Relaxed crystal structures

Ag5GeO4 (P21/c), relaxed in HSE06:
{"group": "P2_1/c", "cell": {"a": 6.438, "b": 9.98, "c": 11.185, "beta": 123.97}, "sites": [["Ag", "4e", 0.0857, 0.0895, 0.4091], ["Ag", "4e", 0.194, 0.623, 0.4262], ["Ag", "4e", 0.3176, 0.0933, 0.8004], ["Ag", "4e", 0.347, 0.1254, 0.058], ["Ag", "4e", 0.3979, 0.6437, 0.1158], ["Ge", "4e", 0.2508, 0.6138, 0.759], ["O", "4e", 0.0851, 0.7104, 0.6001], ["O", "4e", 0.122, 0.6368, 0.862], ["O", "4e", 0.2256, 0.0596, 0.2215], ["O", "4e", 0.4309, 0.1571, 0.6457]]}

Cu5GeO4 (P21/c), relaxed in HSE06:
{"group": "P2_1/c", "cell": {"a": 6.371, "b": 8.942, "c": 10.488, "beta": 125.22}, "sites": [["Cu", "4e", 0.0805, 0.044, 0.411], ["Cu", "4e", 0.1986, 0.6084, 0.4117], ["Cu", "4e", 0.3738, 0.0766, 0.8201], ["Cu", "4e", 0.3526, 0.1419, 0.0423], ["Cu", "4e", 0.5131, 0.6359, 0.1175], ["Ge", "4e", 0.2206, 0.6384, 0.7415], ["O", "4e", -0.0192, 0.7517, 0.5953], ["O", "4e", 0.2049, 0.651, 0.9078], ["O", "4e", 0.1807, 0.0525, 0.1927], ["O", "4e", 0.4788, 0.1954, 0.709]]}

Cu5SiO4 (P21/c), relaxed in HSE06:
{"group": "P2_1/c", "cell": {"a": 6.185, "b": 8.792, "c": 10.349, "beta": 124.49}, "sites": [["Cu", "4e", 0.0667, 0.0558, 0.4044], ["Cu", "4e", 0.1963, 0.6134, 0.414], ["Cu", "4e", 0.3724, 0.0774, 0.818], ["Cu", "4e", 0.3446, 0.1408, 0.04], ["Cu", "4e", 0.4978, 0.6373, 0.1119], ["Si", "4e", 0.2291, 0.6305, 0.7473], ["O", "4e", 0.0126, 0.7377, 0.6049], ["O", "4e", 0.1945, 0.6428, 0.8964], ["O", "4e", 0.1929, 0.0496, 0.1983], ["O", "4e", 0.4769, 0.1834, 0.695]]}

Au5GeO4 (P21/c), relaxed in HSE06:
{"group": "P2_1/c", "cell": {"a": 7.245, "b": 9.952, "c": 10.998, "beta": 127.11}, "sites": [["Au", "4e", 0.0853, 0.0604, 0.4189], ["Au", "4e", 0.1925, 0.588, 0.4034], ["Au", "4e", 0.3817, 0.056, 0.7791], ["Au", "4e", 0.3927, 0.1602, 0.0142], ["Au", "4e", 0.5172, 0.607, 0.1146], ["Ge", "4e", 0.1975, 0.639, 0.7405], ["O", "4e", -0.0313, 0.734, 0.5893], ["O", "4e", 0.1919, 0.6376, 0.9046], ["O", "4e", 0.1739, 0.0332, 0.1888], ["O", "4e", 0.5365, 0.1967, 0.7086]]}

Ag5SiO4 (Pnnm), relaxed in HSE06:
{"group": "Pnnm", "cell": {"a": 9.102, "b": 10.087, "c": 6.299}, "sites": [["Ag", "4g", 0.2072, 0.0922, 0], ["Ag", "8h", 0.0656, 0.8784, 0.2236], ["Ag", "8h", 0.1082, 0.3739, 0.2539], ["Si", "4g", 0.2367, 0.6195, 0], ["O", "4g", 0.2647, 0.4575, 0], ["O", "4g", 0.3939, 0.7002, 0], ["O", "8h", 0.1455, 0.6565, 0.2165]]}
